Relaxed structures from a DFT study of an adlayer of NH2 on Si-terminated C49-TiSi2(021) (axes a < c < b)

They can include metastable forms and reference structures, such as a clean host or a free molecule. Learned potentials proposed many of the starting structures, and made any amorphous part.

A slab (H14N7Si60Ti30), relaxed in rev-vdW-DF2 with the first 50 atoms held:
111
Lattice="11.7086 0 0 -1.6479 11.592 0 0 0 25" pbc="T T F"
Si 1.822 2.099 6
Si 10.859 4.418 6
Si 8.188 6.736 6
Si 5.517 9.055 6
Si 2.845 11.373 6
Si 8.806 2.053 6.371
Si 6.135 4.371 6.371
Si 3.464 6.689 6.371
Si 0.793 9.008 6.371
Si 9.83 11.326 6.371
Ti 7.108 0.096 7.026
Ti 4.437 2.414 7.026
Ti 1.766 4.732 7.026
Ti -0.906 7.051 7.026
Ti 8.132 9.369 7.026
Ti 11.299 2.226 7.299
Ti 8.627 4.544 7.299
Ti 5.956 6.863 7.299
Ti 3.285 9.181 7.299
Ti 0.614 11.499 7.299
Si 9.6 0.269 7.954
Si 6.929 2.587 7.954
Si 4.258 4.906 7.954
Si 1.586 7.224 7.954
Si -1.085 9.543 7.954
Si 4.876 0.222 8.325
Si 2.205 2.541 8.325
Si -0.466 4.859 8.325
Si 8.571 7.177 8.325
Si 5.9 9.496 8.325
Si 0.732 0.844 9.162
Si 9.77 3.162 9.162
Si 7.098 5.481 9.162
Si 4.427 7.799 9.162
Si 1.756 10.117 9.162
Si 7.717 0.797 9.533
Si 5.045 3.115 9.533
Si 2.374 5.434 9.533
Si -0.297 7.752 9.533
Si 8.74 10.07 9.533
Ti 3.347 1.158 10.188
Ti 0.676 3.477 10.188
Ti 9.713 5.795 10.188
Ti 7.042 8.114 10.188
Ti 4.371 10.432 10.188
Ti 10.209 0.97 10.46
Ti 7.538 3.289 10.46
Ti 4.866 5.607 10.46
Ti 2.195 7.926 10.46
Ti -0.476 10.244 10.46
Si 5.849 1.341 11.107
Si 3.18 3.663 11.107
Si 0.508 5.982 11.107
Si 9.542 8.299 11.107
Si 6.872 10.617 11.119
Si 1.086 1.25 11.477
Si 10.122 3.569 11.476
Si 7.457 5.894 11.481
Si 4.779 8.204 11.476
Si 2.114 10.531 11.481
Si 8.658 1.879 12.334
Si 6.004 4.216 12.335
Si 3.313 6.516 12.33
Si 0.658 8.857 12.335
Si 9.679 11.154 12.335
Si 3.923 1.813 12.74
Si 10.279 6.46 12.739
Si 1.254 4.145 12.764
Si 7.62 8.763 12.763
Si 4.93 11.097 12.763
Ti 11.215 2.131 13.323
Ti 8.545 4.448 13.307
Ti 5.87 6.759 13.309
Ti 3.193 9.082 13.308
Ti 0.53 11.405 13.308
Ti 6.408 2.037 13.626
Ti 3.787 4.319 13.626
Ti 1.071 6.676 13.625
Ti 10.151 8.95 13.627
Ti 7.447 11.279 13.66
Si 1.981 2.279 14.179
Si 11.013 4.604 14.18
Si 8.323 6.883 14.218
Si 5.652 9.213 14.168
Si 2.97 11.53 14.219
Si 8.869 2.164 14.655
Si 3.546 6.784 14.65
Si 9.932 11.404 14.655
Si 6.153 4.391 14.781
Si 0.809 9.03 14.781
N 5.514 0.998 15.426
N 2.868 3.285 15.428
N 0.167 5.633 15.427
N 9.237 7.926 15.427
N 6.515 10.217 15.438
H 6.229 0.553 16.003
H 2.299 3.905 16.006
H 0.849 5.163 16.025
H -0.392 6.229 16.039
H 8.688 8.585 15.98
H 5.928 10.8 16.038
H 4.97 1.596 16.05
H 3.519 2.817 16.062
H 9.885 7.474 16.075
H 7.16 9.724 16.058
N 6.313 4.549 16.538
N 0.949 9.205 16.538
H 7.218 4.306 16.944
H 0.591 10.069 16.948
H 5.951 5.405 16.961
H 1.847 8.956 16.957

A slab (H14N7Si60Ti30), relaxed in rev-vdW-DF2 with the first 50 atoms held:
111
Lattice="11.7086 0 0 -1.6479 11.592 0 0 0 25" pbc="T T F"
Si 1.822 2.099 6
Si 10.859 4.418 6
Si 8.188 6.736 6
Si 5.517 9.055 6
Si 2.845 11.373 6
Si 8.806 2.053 6.371
Si 6.135 4.371 6.371
Si 3.464 6.689 6.371
Si 0.793 9.008 6.371
Si 9.83 11.326 6.371
Ti 7.108 0.096 7.026
Ti 4.437 2.414 7.026
Ti 1.766 4.732 7.026
Ti -0.906 7.051 7.026
Ti 8.132 9.369 7.026
Ti 11.299 2.226 7.299
Ti 8.627 4.544 7.299
Ti 5.956 6.863 7.299
Ti 3.285 9.181 7.299
Ti 0.614 11.499 7.299
Si 9.6 0.269 7.954
Si 6.929 2.587 7.954
Si 4.258 4.906 7.954
Si 1.586 7.224 7.954
Si -1.085 9.543 7.954
Si 4.876 0.222 8.325
Si 2.205 2.541 8.325
Si -0.466 4.859 8.325
Si 8.571 7.177 8.325
Si 5.9 9.496 8.325
Si 0.732 0.844 9.162
Si 9.77 3.162 9.162
Si 7.098 5.481 9.162
Si 4.427 7.799 9.162
Si 1.756 10.117 9.162
Si 7.717 0.797 9.533
Si 5.045 3.115 9.533
Si 2.374 5.434 9.533
Si -0.297 7.752 9.533
Si 8.74 10.07 9.533
Ti 3.347 1.158 10.188
Ti 0.676 3.477 10.188
Ti 9.713 5.795 10.188
Ti 7.042 8.114 10.188
Ti 4.371 10.432 10.188
Ti 10.209 0.97 10.46
Ti 7.538 3.289 10.46
Ti 4.866 5.607 10.46
Ti 2.195 7.926 10.46
Ti -0.476 10.244 10.46
Si 5.854 1.344 11.108
Si 3.174 3.665 11.11
Si 0.504 5.981 11.121
Si 9.538 8.297 11.105
Si 6.879 10.613 11.116
Si 1.095 1.268 11.48
Si 10.124 3.567 11.476
Si 7.456 5.896 11.475
Si 4.783 8.207 11.479
Si 2.12 10.531 11.475
Si 8.66 1.872 12.331
Si 6 4.219 12.332
Si 3.307 6.521 12.336
Si 0.665 8.842 12.322
Si 9.701 11.188 12.325
Si 3.922 1.832 12.741
Si 1.249 4.136 12.774
Si 10.26 6.461 12.768
Si 7.636 8.747 12.797
Si 4.958 11.095 12.775
Ti 11.213 2.128 13.318
Ti 8.52 4.436 13.278
Ti 5.864 6.746 13.288
Ti 3.204 9.088 13.332
Ti 0.551 11.421 13.295
Ti 10.154 9.021 13.524
Ti 6.419 2.042 13.629
Ti 3.784 4.319 13.631
Ti 7.493 11.254 13.648
Ti 1.056 6.656 13.672
Si 1.965 2.257 14.216
Si 10.981 4.586 14.181
Si 5.678 9.214 14.186
Si 3.009 11.568 14.179
Si 8.339 6.882 14.256
Si 8.889 2.144 14.65
Si 0.828 9.134 14.65
Si 3.551 6.771 14.653
Si 6.173 4.414 14.775
Si 9.868 11.31 14.775
N 5.53 0.99 15.428
N 2.853 3.315 15.428
N 0.008 5.691 15.431
N 6.616 10.151 15.444
H -0.704 6.323 15.835
H 2.277 3.985 15.942
N 8.94 7.318 15.88
H 7.323 9.608 15.948
H 6.241 0.514 15.986
H 4.98 1.566 16.067
H 3.487 2.88 16.101
H 9.179 8.284 16.126
H 6.096 10.698 16.132
H 0.56 5.291 16.191
N 6.326 4.595 16.529
N -1.6 11.493 16.518
H 8.445 6.88 16.661
H -0.669 11.282 16.884
H 11.386 0.748 16.952
H 7.184 4.285 16.986
H 5.931 5.42 16.981

A slab (H20N10Si60Ti30), relaxed in rev-vdW-DF2 with the first 50 atoms held:
120
Lattice="11.7086 0 0 -1.6479 11.592 0 0 0 25" pbc="T T F"
Si 1.822 2.099 6
Si 10.859 4.418 6
Si 8.188 6.736 6
Si 5.517 9.055 6
Si 2.845 11.373 6
Si 8.806 2.053 6.371
Si 6.135 4.371 6.371
Si 3.464 6.689 6.371
Si 0.793 9.008 6.371
Si 9.83 11.326 6.371
Ti 7.108 0.096 7.026
Ti 4.437 2.414 7.026
Ti 1.766 4.732 7.026
Ti -0.906 7.051 7.026
Ti 8.132 9.369 7.026
Ti 11.299 2.226 7.299
Ti 8.627 4.544 7.299
Ti 5.956 6.863 7.299
Ti 3.285 9.181 7.299
Ti 0.614 11.499 7.299
Si 9.6 0.269 7.954
Si 6.929 2.587 7.954
Si 4.258 4.906 7.954
Si 1.586 7.224 7.954
Si -1.085 9.543 7.954
Si 4.876 0.222 8.325
Si 2.205 2.541 8.325
Si -0.466 4.859 8.325
Si 8.571 7.177 8.325
Si 5.9 9.496 8.325
Si 0.732 0.844 9.162
Si 9.77 3.162 9.162
Si 7.098 5.481 9.162
Si 4.427 7.799 9.162
Si 1.756 10.117 9.162
Si 7.717 0.797 9.533
Si 5.045 3.115 9.533
Si 2.374 5.434 9.533
Si -0.297 7.752 9.533
Si 8.74 10.07 9.533
Ti 3.347 1.158 10.188
Ti 0.676 3.477 10.188
Ti 9.713 5.795 10.188
Ti 7.042 8.114 10.188
Ti 4.371 10.432 10.188
Ti 10.209 0.97 10.46
Ti 7.538 3.289 10.46
Ti 4.866 5.607 10.46
Ti 2.195 7.926 10.46
Ti -0.476 10.244 10.46
Si 5.863 1.355 11.053
Si 3.175 3.677 11.098
Si 0.489 5.977 11.134
Si 9.545 8.28 11.135
Si 6.886 10.62 11.094
Si 2.124 10.545 11.414
Si 1.056 1.263 11.471
Si 10.155 3.598 11.494
Si 7.48 5.917 11.486
Si 4.795 8.183 11.47
Si 8.692 1.919 12.294
Si 6.013 4.23 12.306
Si 0.681 8.88 12.298
Si 3.375 6.559 12.507
Si 9.71 11.218 12.5
Si 4.014 1.845 12.682
Si 4.958 11.175 12.68
Si 1.226 4.19 12.788
Si 7.668 8.782 12.784
Si 10.284 6.441 12.916
Ti 3.243 9.218 13.25
Ti 8.538 4.436 13.306
Ti 0.65 11.463 13.25
Ti 11.196 2.147 13.395
Ti 5.9 6.765 13.375
Ti 6.478 2.014 13.55
Ti 3.792 4.266 13.561
Ti 1.072 6.735 13.569
Ti 10.21 8.967 13.569
Ti 7.375 11.336 13.554
Si 2.095 2.292 14.001
Si 5.678 9.344 14.015
Si 4.71 0.032 14.158
Si -0.643 4.616 14.324
Si 8.37 6.994 14.289
Si 6.229 4.388 14.622
Si 0.955 9.203 14.615
Si 8.807 2.068 14.722
Si 0.516 0.002 14.874
Si 3.588 7.493 14.887
N 5.581 1.026 15.406
N 2.68 3.332 15.398
N 6.603 10.086 15.418
N 2.251 6.47 15.546
N 9.758 10.127 15.538
N -0.084 1.473 15.686
N 5.115 7.013 15.693
H 1.857 3.793 15.828
H 2.478 5.529 15.879
H 7.169 9.336 15.855
H 8.791 10.228 15.86
H 6.242 0.547 16.017
H 5.032 1.679 15.968
H 3.228 2.888 16.14
N -0.255 4.629 16.078
N 8.353 7.318 16.058
H 10.754 1.54 16.235
H 0.626 2.04 16.159
H 5.168 6.105 16.168
H 5.618 7.721 16.236
H 6.057 10.541 16.155
H 1.727 6.965 16.277
H 10.317 9.698 16.285
N 8.938 2.379 16.52
H -0.202 5.552 16.517
H 9.262 7.554 16.465
H 10.798 4.047 16.614
H 7.973 6.521 16.581
H 8.479 3.26 16.78
H 8.514 1.643 17.094

A slab (H20N10Si60Ti30), relaxed in rev-vdW-DF2 with the first 50 atoms held:
120
Lattice="11.7086 0 0 -1.6479 11.592 0 0 0 25" pbc="T T F"
Si 1.822 2.099 6
Si 10.859 4.418 6
Si 8.188 6.736 6
Si 5.517 9.055 6
Si 2.845 11.373 6
Si 8.806 2.053 6.371
Si 6.135 4.371 6.371
Si 3.464 6.689 6.371
Si 0.793 9.008 6.371
Si 9.83 11.326 6.371
Ti 7.108 0.096 7.026
Ti 4.437 2.414 7.026
Ti 1.766 4.732 7.026
Ti -0.906 7.051 7.026
Ti 8.132 9.369 7.026
Ti 11.299 2.226 7.299
Ti 8.627 4.544 7.299
Ti 5.956 6.863 7.299
Ti 3.285 9.181 7.299
Ti 0.614 11.499 7.299
Si 9.6 0.269 7.954
Si 6.929 2.587 7.954
Si 4.258 4.906 7.954
Si 1.586 7.224 7.954
Si -1.085 9.543 7.954
Si 4.876 0.222 8.325
Si 2.205 2.541 8.325
Si -0.466 4.859 8.325
Si 8.571 7.177 8.325
Si 5.9 9.496 8.325
Si 0.732 0.844 9.162
Si 9.77 3.162 9.162
Si 7.098 5.481 9.162
Si 4.427 7.799 9.162
Si 1.756 10.117 9.162
Si 7.717 0.797 9.533
Si 5.045 3.115 9.533
Si 2.374 5.434 9.533
Si -0.297 7.752 9.533
Si 8.74 10.07 9.533
Ti 3.347 1.158 10.188
Ti 0.676 3.477 10.188
Ti 9.713 5.795 10.188
Ti 7.042 8.114 10.188
Ti 4.371 10.432 10.188
Ti 10.209 0.97 10.46
Ti 7.538 3.289 10.46
Ti 4.866 5.607 10.46
Ti 2.195 7.926 10.46
Ti -0.476 10.244 10.46
Si 5.852 1.369 11.075
Si 3.178 3.676 11.112
Si 0.495 5.974 11.138
Si 9.546 8.274 11.141
Si 6.885 10.617 11.094
Si 2.125 10.545 11.422
Si 1.073 1.256 11.469
Si 10.128 3.602 11.476
Si 7.463 5.914 11.491
Si 4.797 8.172 11.471
Si 8.672 1.915 12.309
Si 6.003 4.228 12.315
Si 0.687 8.863 12.301
Si 9.685 11.158 12.37
Si 3.374 6.541 12.504
Si 3.953 1.84 12.726
Si 4.966 11.197 12.684
Si 1.222 4.166 12.8
Si 7.673 8.764 12.794
Si 10.281 6.43 12.939
Ti 3.248 9.202 13.244
Ti 0.623 11.427 13.244
Ti 11.156 2.131 13.28
Ti 8.514 4.438 13.272
Ti 5.898 6.747 13.399
Ti 6.474 2.04 13.592
Ti 3.796 4.243 13.592
Ti 1.081 6.723 13.585
Ti 10.215 9.002 13.591
Ti 7.414 11.354 13.566
Si 5.683 9.372 14.001
Si 4.707 0.02 14.143
Si 1.969 2.258 14.097
Si 11.025 4.543 14.297
Si 8.361 6.968 14.319
Si 0.98 9.183 14.611
Si 0.195 0.062 14.683
Si 8.866 2.138 14.754
Si 6.174 4.354 14.751
Si 3.632 7.457 14.875
N 5.559 0.996 15.423
N 6.613 10.107 15.4
N 2.646 3.29 15.454
N 2.3 6.422 15.529
N 9.745 10.109 15.525
N 5.176 7.082 15.683
H 2.533 5.47 15.829
H 7.185 9.36 15.834
H 1.824 3.728 15.91
H 6.211 0.493 16.028
H 4.982 1.605 16.005
N -0.346 4.689 16.043
H 8.827 10.091 15.972
N 8.335 7.361 16.069
H 5.634 7.87 16.149
H 6.091 10.583 16.14
H 3.168 2.793 16.181
H 5.378 6.231 16.233
H -1.251 9.797 16.194
H 1.796 6.892 16.289
H -0.292 5.643 16.412
N 9.125 2.438 16.523
N 6.461 4.59 16.542
H 9.243 7.551 16.5
H 10.649 4.168 16.573
H 7.85 6.642 16.619
H 7.424 4.374 16.821
H 9.892 1.882 16.915
H 8.293 2.296 17.105
H 5.835 4.047 17.143

A slab (H20N10Si60Ti30), relaxed in rev-vdW-DF2 with the first 50 atoms held:
120
Lattice="11.7086 0 0 -1.6479 11.592 0 0 0 25" pbc="T T F"
Si 1.822 2.099 6
Si 10.859 4.418 6
Si 8.188 6.736 6
Si 5.517 9.055 6
Si 2.845 11.373 6
Si 8.806 2.053 6.371
Si 6.135 4.371 6.371
Si 3.464 6.689 6.371
Si 0.793 9.008 6.371
Si 9.83 11.326 6.371
Ti 7.108 0.096 7.026
Ti 4.437 2.414 7.026
Ti 1.766 4.732 7.026
Ti -0.906 7.051 7.026
Ti 8.132 9.369 7.026
Ti 11.299 2.226 7.299
Ti 8.627 4.544 7.299
Ti 5.956 6.863 7.299
Ti 3.285 9.181 7.299
Ti 0.614 11.499 7.299
Si 9.6 0.269 7.954
Si 6.929 2.587 7.954
Si 4.258 4.906 7.954
Si 1.586 7.224 7.954
Si -1.085 9.543 7.954
Si 4.876 0.222 8.325
Si 2.205 2.541 8.325
Si -0.466 4.859 8.325
Si 8.571 7.177 8.325
Si 5.9 9.496 8.325
Si 0.732 0.844 9.162
Si 9.77 3.162 9.162
Si 7.098 5.481 9.162
Si 4.427 7.799 9.162
Si 1.756 10.117 9.162
Si 7.717 0.797 9.533
Si 5.045 3.115 9.533
Si 2.374 5.434 9.533
Si -0.297 7.752 9.533
Si 8.74 10.07 9.533
Ti 3.347 1.158 10.188
Ti 0.676 3.477 10.188
Ti 9.713 5.795 10.188
Ti 7.042 8.114 10.188
Ti 4.371 10.432 10.188
Ti 10.209 0.97 10.46
Ti 7.538 3.289 10.46
Ti 4.866 5.607 10.46
Ti 2.195 7.926 10.46
Ti -0.476 10.244 10.46
Si 5.849 1.345 11.113
Si 3.178 3.664 11.113
Si 0.506 5.982 11.113
Si 9.544 8.301 11.113
Si 6.872 10.619 11.113
Si 1.089 1.248 11.487
Si 10.126 3.566 11.487
Si 7.455 5.884 11.487
Si 4.784 8.203 11.487
Si 2.112 10.521 11.487
Si 8.667 1.889 12.345
Si 5.996 4.208 12.345
Si 3.325 6.526 12.345
Si 0.653 8.845 12.345
Si 9.691 11.163 12.345
Si 3.912 1.812 12.763
Si 1.24 4.13 12.763
Si 10.278 6.448 12.763
Si 7.606 8.767 12.763
Si 4.935 11.085 12.763
Ti 11.209 2.105 13.305
Ti 8.538 4.423 13.305
Ti 5.867 6.742 13.305
Ti 3.195 9.06 13.305
Ti 0.524 11.379 13.305
Ti 6.422 2.027 13.624
Ti 3.75 4.345 13.624
Ti 1.079 6.664 13.624
Ti 10.116 8.982 13.624
Ti 7.445 11.3 13.624
Si 1.965 2.258 14.194
Si 11.002 4.576 14.193
Si 8.331 6.895 14.193
Si 5.659 9.213 14.194
Si 2.988 11.532 14.193
Si 8.805 2.097 14.797
Si 6.134 4.416 14.797
Si 3.462 6.734 14.797
Si 0.791 9.053 14.797
Si 9.829 11.371 14.797
N 5.521 0.966 15.436
N 2.849 3.285 15.436
N 0.178 5.603 15.436
N 9.215 7.922 15.436
N 6.544 10.24 15.436
H 6.232 0.518 16.016
H 3.561 2.837 16.016
H 0.889 5.155 16.016
H 9.927 7.474 16.015
H 7.255 9.791 16.016
H 4.953 1.537 16.064
H 2.282 3.857 16.064
H -0.39 6.173 16.064
H 8.648 8.493 16.064
H 5.976 10.81 16.064
N 8.99 2.269 16.56
N 6.319 4.588 16.56
N 3.647 6.904 16.56
N 0.976 9.225 16.56
N 10.014 11.541 16.56
H 0.197 0.877 16.915
H 9.239 3.195 16.914
H 6.569 5.515 16.913
H 3.892 7.831 16.916
H 1.229 10.151 16.913
H 9.589 1.563 16.999
H 6.919 3.882 16.998
H 4.25 6.2 16.998
H 1.574 8.517 16.999
H -1.091 10.838 16.997

A slab (H20N10Si60Ti30), relaxed in rev-vdW-DF2 with the first 50 atoms held:
120
Lattice="11.7086 0 0 -1.6479 11.592 0 0 0 25" pbc="T T F"
Si 1.822 2.099 6
Si 10.859 4.418 6
Si 8.188 6.736 6
Si 5.517 9.055 6
Si 2.845 11.373 6
Si 8.806 2.053 6.371
Si 6.135 4.371 6.371
Si 3.464 6.689 6.371
Si 0.793 9.008 6.371
Si 9.83 11.326 6.371
Ti 7.108 0.096 7.026
Ti 4.437 2.414 7.026
Ti 1.766 4.732 7.026
Ti -0.906 7.051 7.026
Ti 8.132 9.369 7.026
Ti 11.299 2.226 7.299
Ti 8.627 4.544 7.299
Ti 5.956 6.863 7.299
Ti 3.285 9.181 7.299
Ti 0.614 11.499 7.299
Si 9.6 0.269 7.954
Si 6.929 2.587 7.954
Si 4.258 4.906 7.954
Si 1.586 7.224 7.954
Si -1.085 9.543 7.954
Si 4.876 0.222 8.325
Si 2.205 2.541 8.325
Si -0.466 4.859 8.325
Si 8.571 7.177 8.325
Si 5.9 9.496 8.325
Si 0.732 0.844 9.162
Si 9.77 3.162 9.162
Si 7.098 5.481 9.162
Si 4.427 7.799 9.162
Si 1.756 10.117 9.162
Si 7.717 0.797 9.533
Si 5.045 3.115 9.533
Si 2.374 5.434 9.533
Si -0.297 7.752 9.533
Si 8.74 10.07 9.533
Ti 3.347 1.158 10.188
Ti 0.676 3.477 10.188
Ti 9.713 5.795 10.188
Ti 7.042 8.114 10.188
Ti 4.371 10.432 10.188
Ti 10.209 0.97 10.46
Ti 7.538 3.289 10.46
Ti 4.866 5.607 10.46
Ti 2.195 7.926 10.46
Ti -0.476 10.244 10.46
Si 5.845 1.356 11.117
Si 3.153 3.66 11.14
Si 0.501 5.967 11.13
Si 9.56 8.304 11.105
Si 6.877 10.634 11.103
Si 1.082 1.271 11.472
Si 10.141 3.575 11.477
Si 7.478 5.888 11.452
Si 4.789 8.205 11.463
Si 2.111 10.532 11.475
Si 8.666 1.912 12.336
Si 6.009 4.204 12.315
Si 3.328 6.518 12.334
Si 9.687 11.182 12.335
Si 0.662 8.879 12.396
Si 7.647 8.824 12.734
Si 4.96 11.127 12.744
Si 3.893 1.838 12.784
Si 10.322 6.457 12.787
Si 1.238 4.123 12.951
Ti 0.485 11.401 13.25
Ti 11.194 2.107 13.275
Ti 8.547 4.438 13.257
Ti 5.949 6.791 13.269
Ti 3.262 9.123 13.293
Ti 6.444 2.015 13.649
Ti 3.815 4.371 13.579
Ti 1.127 6.732 13.557
Ti 10.093 9.019 13.603
Ti 7.474 11.338 13.624
Si 8.364 6.951 14.113
Si 5.733 9.283 14.148
Si 2.976 11.547 14.148
Si 1.991 2.21 14.291
Si 10.956 4.625 14.288
Si 6.262 4.498 14.628
Si 3.826 6.986 14.665
Si 8.88 2.141 14.771
Si 9.887 11.386 14.791
Si 1.22 9.571 14.999
N 5.391 1.001 15.426
N 0.721 7.815 15.449
N 9.306 7.8 15.436
N 6.572 10.27 15.432
N 3.22 5.433 15.49
H 2.251 5.372 15.822
H 4.694 1.623 15.866
H 9.829 7.048 15.922
H -0.21 7.754 15.873
N 2.438 2.304 16.018
N 10.948 5.007 16.032
H 7.274 9.819 16.021
H 5.981 10.849 16.03
H 8.779 8.315 16.146
H 5.949 0.558 16.16
H 3.85 5.145 16.249
H 1.392 7.526 16.174
N 9.087 2.499 16.527
H 2.479 3.224 16.459
H 10.45 4.253 16.534
H 0.127 5.187 16.508
H 1.845 1.689 16.586
N 10.052 11.525 16.55
N 1.304 10.158 16.687
H 1.67 11.107 16.793
H 8.286 2.984 16.943
H 11.455 0.804 17.023
H -0.838 11.072 16.973
H 9.325 1.69 17.107
H 1.74 9.556 17.391

A slab (H24N12Si60Ti30), relaxed in rev-vdW-DF2 with the first 50 atoms held:
126
Lattice="11.7086 0 0 -1.6479 11.592 0 0 0 25" pbc="T T F"
Si 1.822 2.099 6
Si 10.859 4.418 6
Si 8.188 6.736 6
Si 5.517 9.055 6
Si 2.845 11.373 6
Si 8.806 2.053 6.371
Si 6.135 4.371 6.371
Si 3.464 6.689 6.371
Si 0.793 9.008 6.371
Si 9.83 11.326 6.371
Ti 7.108 0.096 7.026
Ti 4.437 2.414 7.026
Ti 1.766 4.732 7.026
Ti -0.906 7.051 7.026
Ti 8.132 9.369 7.026
Ti 11.299 2.226 7.299
Ti 8.627 4.544 7.299
Ti 5.956 6.863 7.299
Ti 3.285 9.181 7.299
Ti 0.614 11.499 7.299
Si 9.6 0.269 7.954
Si 6.929 2.587 7.954
Si 4.258 4.906 7.954
Si 1.586 7.224 7.954
Si -1.085 9.543 7.954
Si 4.876 0.222 8.325
Si 2.205 2.541 8.325
Si -0.466 4.859 8.325
Si 8.571 7.177 8.325
Si 5.9 9.496 8.325
Si 0.732 0.844 9.162
Si 9.77 3.162 9.162
Si 7.098 5.481 9.162
Si 4.427 7.799 9.162
Si 1.756 10.117 9.162
Si 7.717 0.797 9.533
Si 5.045 3.115 9.533
Si 2.374 5.434 9.533
Si -0.297 7.752 9.533
Si 8.74 10.07 9.533
Ti 3.347 1.158 10.188
Ti 0.676 3.477 10.188
Ti 9.713 5.795 10.188
Ti 7.042 8.114 10.188
Ti 4.371 10.432 10.188
Ti 10.209 0.97 10.46
Ti 7.538 3.289 10.46
Ti 4.866 5.607 10.46
Ti 2.195 7.926 10.46
Ti -0.476 10.244 10.46
Si 5.862 1.357 11.054
Si 3.178 3.675 11.098
Si 0.492 5.981 11.137
Si 9.55 8.286 11.141
Si 6.886 10.617 11.095
Si 2.122 10.541 11.417
Si 1.052 1.256 11.471
Si 10.146 3.592 11.495
Si 7.473 5.913 11.497
Si 4.79 8.173 11.471
Si 8.684 1.912 12.302
Si 6.015 4.229 12.304
Si 0.674 8.87 12.277
Si 3.362 6.549 12.507
Si 9.706 11.208 12.509
Si 4.005 1.83 12.682
Si 4.941 11.175 12.681
Si 1.221 4.191 12.805
Si 7.67 8.754 12.805
Si 10.268 6.44 12.961
Ti 3.225 9.202 13.236
Ti 0.642 11.45 13.24
Ti 8.524 4.415 13.304
Ti 11.184 2.136 13.401
Ti 5.882 6.732 13.406
Ti 6.453 2.04 13.561
Ti 3.816 4.251 13.562
Ti 1.056 6.761 13.59
Ti 10.25 8.962 13.599
Ti 7.36 11.328 13.552
Si 2.088 2.292 13.991
Si 5.664 9.338 13.992
Si 4.693 0.006 14.154
Si 11.041 4.591 14.32
Si 8.328 6.936 14.318
Si 8.78 2.067 14.738
Si 6.175 4.354 14.739
Si 0.957 9.181 14.704
Si 0.549 0.004 14.891
Si 3.591 7.485 14.881
N 5.552 1 15.414
N 2.688 3.314 15.395
N 6.582 10.072 15.407
N 9.738 10.14 15.534
N 2.233 6.506 15.558
N -0.09 1.472 15.678
N 5.127 7.053 15.676
H 1.875 3.801 15.814
H 7.165 9.326 15.833
H 8.75 10.261 15.778
H 2.445 5.579 15.935
H 6.244 0.534 16.002
H 4.978 1.606 16.001
H 0.606 2.067 16.136
H 3.206 2.85 16.147
N -0.239 4.648 16.064
N 8.353 7.412 16.058
H 10.744 1.529 16.23
H 5.277 6.189 16.23
H 5.591 7.827 16.162
H 6.034 10.512 16.152
H 1.791 7.094 16.287
H 10.208 9.737 16.351
H -0.133 5.58 16.472
H 9.287 7.548 16.454
N 1.244 9.184 16.498
N 8.961 2.196 16.559
H 10.819 4.104 16.641
N 6.322 4.586 16.555
H 7.85 6.749 16.656
H 1.948 9.86 16.81
H 7.28 4.707 16.898
H 8.558 3.049 16.957
H 8.548 1.407 17.067
H 5.895 3.837 17.107
H 0.425 9.283 17.104
